Relaxed structures from a DFT study of these cases:
- a 2-atom Ta cluster on bare TiN(100)
- a single Ta adatom on bare TiN(100)
- a 3-atom Ta cluster on bare TiN(100)
- a 4-atom Ta cluster on bare TiN(100)
- a 5-atom Ta cluster on bare TiN(100)
- a 6-atom Ta cluster on bare TiN(100)

They can include metastable forms and reference structures, such as a clean host or a free molecule. Learned potentials proposed many of the starting structures, and made any amorphous part.

A slab (N52Ta6Ti52, net moment 2.2 μB), relaxed in RPBE with the first 52 atoms held:
110
Lattice="10.77 0 0 0 10.77 0 0 0 24.9" pbc="T T F"
N 0 0 2
Ti 2.071 0.414 2
N 4.142 0.828 2
Ti 6.214 1.243 2
N 8.285 1.657 2
Ti 10.356 2.071 2
N 1.657 2.485 2
Ti 3.728 2.9 2
N 5.799 3.314 2
Ti 7.87 3.728 2
N 9.942 4.142 2
Ti 1.243 4.556 2
N 3.314 4.971 2
Ti 5.385 5.385 2
N 7.456 5.799 2
Ti 9.527 6.214 2
N 0.828 6.628 2
Ti 2.9 7.042 2
N 4.971 7.456 2
Ti 7.042 7.87 2
N 9.113 8.285 2
Ti 0.414 8.699 2
N 2.485 9.113 2
Ti 4.556 9.527 2
N 6.628 9.942 2
Ti 8.699 10.356 2
Ti 0 0 4.112
N 2.071 0.414 4.112
Ti 4.142 0.828 4.112
N 6.214 1.243 4.112
Ti 8.285 1.657 4.112
N 10.356 2.071 4.112
Ti 1.657 2.485 4.112
N 3.728 2.9 4.112
Ti 5.799 3.314 4.112
N 7.87 3.728 4.112
Ti 9.942 4.142 4.112
N 1.243 4.556 4.112
Ti 3.314 4.971 4.112
N 5.385 5.385 4.112
Ti 7.456 5.799 4.112
N 9.527 6.214 4.112
Ti 0.828 6.628 4.112
N 2.9 7.042 4.112
Ti 4.971 7.456 4.112
N 7.042 7.87 4.112
Ti 9.113 8.285 4.112
N 0.414 8.699 4.112
Ti 2.485 9.113 4.112
N 4.556 9.527 4.112
Ti 6.628 9.942 4.112
N 8.699 10.356 4.112
Ti 2.087 0.414 6.241
N 5.801 3.307 6.242
Ti 1.243 4.556 6.236
N 7.454 5.806 6.243
Ti 0.398 8.699 6.241
N 4.148 0.824 6.309
N 8.285 1.651 6.311
Ti 10.355 2.067 6.253
N 1.657 2.478 6.268
Ti 3.725 2.892 6.32
Ti 7.88 3.73 6.317
N 9.946 4.139 6.277
N 3.31 4.974 6.277
Ti 5.375 5.383 6.317
Ti 9.531 6.221 6.321
N 0.828 6.635 6.268
Ti 2.901 7.046 6.253
N 4.97 7.463 6.311
N 9.107 8.289 6.309
N 2.486 9.116 6.266
Ti 4.576 9.533 6.265
N 6.628 9.941 6.341
Ti 8.68 10.351 6.266
N 0 10.767 6.266
Ti 6.215 1.246 6.386
Ti 7.041 7.867 6.386
Ti 1.595 2.451 8.306
Ti 5.803 3.305 8.335
Ti 7.452 5.808 8.335
Ti 0.89 6.662 8.306
Ti 2.463 9.116 8.291
Ti 0.022 10.767 8.291
Ti 4.09 0.749 8.419
Ti 8.379 1.607 8.407
N 3.695 2.893 8.387
N 7.907 3.744 8.396
Ti 10.039 4.1 8.358
N 1.243 4.556 8.435
Ti 3.216 5.013 8.357
N 5.348 5.369 8.395
N 9.56 6.22 8.389
Ti 4.876 7.506 8.407
Ti 9.166 8.364 8.42
Ti 6.628 9.942 8.415
N 2.057 0.393 8.45
N 10.377 2.054 8.479
N 2.879 7.059 8.479
N 0.428 8.72 8.45
N 4.531 9.521 8.486
N 8.725 10.362 8.486
N 6.231 1.253 8.56
N 7.025 7.86 8.56
Ta 3.767 2.902 10.413
Ta 7.826 4.024 10.448
Ta 5.428 5.09 10.448
Ta 9.488 6.21 10.415
Ta 6.083 1.867 10.59
Ta 7.171 7.244 10.591

A slab (N52Ta6Ti52, net moment 1 μB), relaxed in PBEsol with the first 52 atoms held:
110
Lattice="10.77 0 0 0 10.77 0 0 0 24.9" pbc="T T F"
N 0 0 2
Ti 2.071 0.414 2
N 4.142 0.828 2
Ti 6.214 1.243 2
N 8.285 1.657 2
Ti 10.356 2.071 2
N 1.657 2.485 2
Ti 3.728 2.9 2
N 5.799 3.314 2
Ti 7.87 3.728 2
N 9.942 4.142 2
Ti 1.243 4.556 2
N 3.314 4.971 2
Ti 5.385 5.385 2
N 7.456 5.799 2
Ti 9.527 6.214 2
N 0.828 6.628 2
Ti 2.9 7.042 2
N 4.971 7.456 2
Ti 7.042 7.87 2
N 9.113 8.285 2
Ti 0.414 8.699 2
N 2.485 9.113 2
Ti 4.556 9.527 2
N 6.628 9.942 2
Ti 8.699 10.356 2
Ti 0 0 4.112
N 2.071 0.414 4.112
Ti 4.142 0.828 4.112
N 6.214 1.243 4.112
Ti 8.285 1.657 4.112
N 10.356 2.071 4.112
Ti 1.657 2.485 4.112
N 3.728 2.9 4.112
Ti 5.799 3.314 4.112
N 7.87 3.728 4.112
Ti 9.942 4.142 4.112
N 1.243 4.556 4.112
Ti 3.314 4.971 4.112
N 5.385 5.385 4.112
Ti 7.456 5.799 4.112
N 9.527 6.214 4.112
Ti 0.828 6.628 4.112
N 2.9 7.042 4.112
Ti 4.971 7.456 4.112
N 7.042 7.87 4.112
Ti 9.113 8.285 4.112
N 0.414 8.699 4.112
Ti 2.485 9.113 4.112
N 4.556 9.527 4.112
Ti 6.628 9.942 4.112
N 8.699 10.356 4.112
Ti 2.087 0.416 6.184
N 4.146 0.823 6.246
N 8.289 1.649 6.246
Ti 10.356 2.068 6.191
N 1.656 2.479 6.213
Ti 3.726 2.894 6.246
N 5.801 3.307 6.174
Ti 7.881 3.73 6.24
N 9.949 4.136 6.217
Ti 1.243 4.557 6.182
N 3.306 4.977 6.217
Ti 5.375 5.383 6.24
N 7.454 5.806 6.174
Ti 9.53 6.219 6.246
N 0.829 6.635 6.213
Ti 2.899 7.045 6.19
N 4.967 7.464 6.246
N 9.11 8.29 6.246
Ti 0.398 8.697 6.184
N 2.485 9.116 6.211
Ti 4.574 9.534 6.201
Ti 8.681 10.35 6.201
N 0 10.767 6.211
Ti 6.213 1.248 6.302
Ti 7.043 7.865 6.302
N 6.628 9.942 6.272
Ti 1.595 2.451 8.207
Ti 5.808 3.312 8.212
Ti 10.041 4.097 8.249
Ti 3.215 5.016 8.249
Ti 7.447 5.801 8.212
Ti 0.89 6.662 8.207
Ti 2.465 9.117 8.192
Ti 0.021 10.766 8.192
N 2.059 0.393 8.338
Ti 4.093 0.747 8.3
Ti 8.381 1.604 8.284
N 3.7 2.896 8.276
N 7.908 3.745 8.278
N 1.243 4.557 8.331
N 5.348 5.368 8.278
N 9.556 6.217 8.276
Ti 4.874 7.509 8.284
Ti 9.162 8.366 8.3
N 0.426 8.72 8.338
Ti 6.628 9.942 8.284
N 6.232 1.259 8.44
N 10.377 2.053 8.361
N 2.879 7.06 8.361
N 7.023 7.854 8.44
N 4.533 9.522 8.37
N 8.722 10.361 8.37
Ta 3.796 2.918 10.258
Ta 7.815 4.033 10.287
Ta 5.44 5.08 10.287
Ta 9.46 6.195 10.257
Ta 6.091 1.907 10.419
Ta 7.164 7.205 10.419

A slab (N52Ta6Ti52, net moment 0.8 μB), relaxed in RPBE with the first 52 atoms held:
110
Lattice="10.77 0 0 0 10.77 0 0 0 24.9" pbc="T T F"
N 0 0 2
Ti 2.071 0.414 2
N 4.142 0.828 2
Ti 6.214 1.243 2
N 8.285 1.657 2
Ti 10.356 2.071 2
N 1.657 2.485 2
Ti 3.728 2.9 2
N 5.799 3.314 2
Ti 7.87 3.728 2
N 9.942 4.142 2
Ti 1.243 4.556 2
N 3.314 4.971 2
Ti 5.385 5.385 2
N 7.456 5.799 2
Ti 9.527 6.214 2
N 0.828 6.628 2
Ti 2.9 7.042 2
N 4.971 7.456 2
Ti 7.042 7.87 2
N 9.113 8.285 2
Ti 0.414 8.699 2
N 2.485 9.113 2
Ti 4.556 9.527 2
N 6.628 9.942 2
Ti 8.699 10.356 2
Ti 0 0 4.112
N 2.071 0.414 4.112
Ti 4.142 0.828 4.112
N 6.214 1.243 4.112
Ti 8.285 1.657 4.112
N 10.356 2.071 4.112
Ti 1.657 2.485 4.112
N 3.728 2.9 4.112
Ti 5.799 3.314 4.112
N 7.87 3.728 4.112
Ti 9.942 4.142 4.112
N 1.243 4.556 4.112
Ti 3.314 4.971 4.112
N 5.385 5.385 4.112
Ti 7.456 5.799 4.112
N 9.527 6.214 4.112
Ti 0.828 6.628 4.112
N 2.9 7.042 4.112
Ti 4.971 7.456 4.112
N 7.042 7.87 4.112
Ti 9.113 8.285 4.112
N 0.414 8.699 4.112
Ti 2.485 9.113 4.112
N 4.556 9.527 4.112
Ti 6.628 9.942 4.112
N 8.699 10.356 4.112
Ti 1.242 4.547 6.242
Ti 9.524 6.201 6.236
Ti 7.031 7.879 6.249
Ti 0.42 8.707 6.245
Ti 2.061 0.41 6.344
N 4.144 0.829 6.266
N 8.29 1.656 6.311
N 1.658 2.486 6.292
Ti 3.736 2.88 6.336
N 5.803 3.315 6.303
Ti 7.873 3.714 6.263
N 9.945 4.138 6.294
N 3.318 4.975 6.279
Ti 5.392 5.379 6.255
N 7.457 5.8 6.263
N 0.828 6.626 6.259
Ti 2.905 7.06 6.251
N 4.97 7.462 6.286
N 9.108 8.28 6.261
N 2.485 9.114 6.293
N 6.623 9.942 6.304
Ti 8.691 10.37 6.264
N 10.765 10.766 6.284
Ti 6.227 1.246 6.351
Ti 10.362 2.061 6.396
Ti 4.548 9.552 6.355
Ti 3.305 5.042 8.301
Ti 7.466 5.823 8.289
Ti 0.819 6.609 8.28
Ti 4.985 7.412 8.317
Ti 9.118 8.239 8.282
N 2.046 0.397 8.395
Ti 4.148 0.842 8.392
Ti 8.305 1.684 8.409
Ti 1.629 2.597 8.417
Ti 5.86 3.427 8.393
N 7.882 3.771 8.448
Ti 9.931 4.221 8.354
N 1.249 4.608 8.427
Ti 2.42 8.995 8.38
Ti 6.713 9.854 8.396
N 8.694 10.29 8.43
Ti 10.691 10.664 8.402
N 6.261 1.255 8.495
N 10.361 2.061 8.465
N 3.721 2.941 8.498
N 5.398 5.408 8.479
N 9.528 6.213 8.469
N 2.892 7.029 8.479
N 7.051 7.852 8.469
N 0.388 8.658 8.452
N 4.542 9.515 8.507
Ta 2.027 0.475 10.462
Ta 10.53 1.904 10.452
Ta 6.114 1.229 10.556
Ta 3.783 2.489 10.587
Ta 4.427 10.01 10.58
Ta 4.047 0.858 12.632

A slab (N52Ta6Ti52, net moment 1.3 μB), relaxed in PBEsol with the first 52 atoms held:
110
Lattice="10.77 0 0 0 10.77 0 0 0 24.9" pbc="T T F"
N 0 0 2
Ti 2.071 0.414 2
N 4.142 0.828 2
Ti 6.214 1.243 2
N 8.285 1.657 2
Ti 10.356 2.071 2
N 1.657 2.485 2
Ti 3.728 2.9 2
N 5.799 3.314 2
Ti 7.87 3.728 2
N 9.942 4.142 2
Ti 1.243 4.556 2
N 3.314 4.971 2
Ti 5.385 5.385 2
N 7.456 5.799 2
Ti 9.527 6.214 2
N 0.828 6.628 2
Ti 2.9 7.042 2
N 4.971 7.456 2
Ti 7.042 7.87 2
N 9.113 8.285 2
Ti 0.414 8.699 2
N 2.485 9.113 2
Ti 4.556 9.527 2
N 6.628 9.942 2
Ti 8.699 10.356 2
Ti 0 0 4.112
N 2.071 0.414 4.112
Ti 4.142 0.828 4.112
N 6.214 1.243 4.112
Ti 8.285 1.657 4.112
N 10.356 2.071 4.112
Ti 1.657 2.485 4.112
N 3.728 2.9 4.112
Ti 5.799 3.314 4.112
N 7.87 3.728 4.112
Ti 9.942 4.142 4.112
N 1.243 4.556 4.112
Ti 3.314 4.971 4.112
N 5.385 5.385 4.112
Ti 7.456 5.799 4.112
N 9.527 6.214 4.112
Ti 0.828 6.628 4.112
N 2.9 7.042 4.112
Ti 4.971 7.456 4.112
N 7.042 7.87 4.112
Ti 9.113 8.285 4.112
N 0.414 8.699 4.112
Ti 2.485 9.113 4.112
N 4.556 9.527 4.112
Ti 6.628 9.942 4.112
N 8.699 10.356 4.112
N 4.144 0.829 6.192
N 8.29 1.656 6.245
N 1.658 2.489 6.226
N 5.805 3.318 6.239
Ti 7.874 3.715 6.199
N 9.945 4.141 6.232
Ti 1.243 4.549 6.184
N 3.318 4.977 6.221
Ti 5.391 5.38 6.192
N 7.457 5.801 6.209
Ti 9.524 6.201 6.178
N 0.827 6.626 6.204
Ti 2.905 7.059 6.189
N 4.97 7.46 6.227
Ti 7.03 7.878 6.188
N 9.107 8.278 6.207
Ti 0.419 8.707 6.185
N 2.482 9.111 6.23
N 6.625 9.94 6.239
Ti 8.691 10.371 6.202
N 10.763 10.762 6.22
Ti 2.06 0.41 6.26
Ti 6.227 1.246 6.266
Ti 10.365 2.06 6.305
Ti 3.736 2.882 6.258
Ti 4.547 9.55 6.272
Ti 9.929 4.216 8.241
Ti 3.303 5.044 8.201
Ti 7.466 5.822 8.189
Ti 0.818 6.606 8.183
Ti 4.986 7.41 8.214
Ti 9.119 8.241 8.185
N 2.047 0.396 8.276
Ti 4.144 0.844 8.256
Ti 8.306 1.685 8.28
N 10.365 2.057 8.341
Ti 1.629 2.604 8.292
Ti 5.862 3.43 8.274
N 7.882 3.77 8.337
N 1.248 4.608 8.322
N 9.528 6.211 8.347
N 0.389 8.658 8.337
Ti 2.417 8.991 8.262
Ti 6.717 9.853 8.277
N 8.692 10.287 8.325
Ti 10.689 10.663 8.283
N 6.26 1.253 8.364
N 3.72 2.939 8.376
N 5.398 5.408 8.359
N 2.891 7.03 8.359
N 7.05 7.852 8.351
N 4.538 9.52 8.383
Ta 2.04 0.486 10.297
Ta 10.562 1.887 10.285
Ta 6.092 1.222 10.377
Ta 3.789 2.467 10.409
Ta 4.415 10.034 10.401
Ta 4.057 0.856 12.423
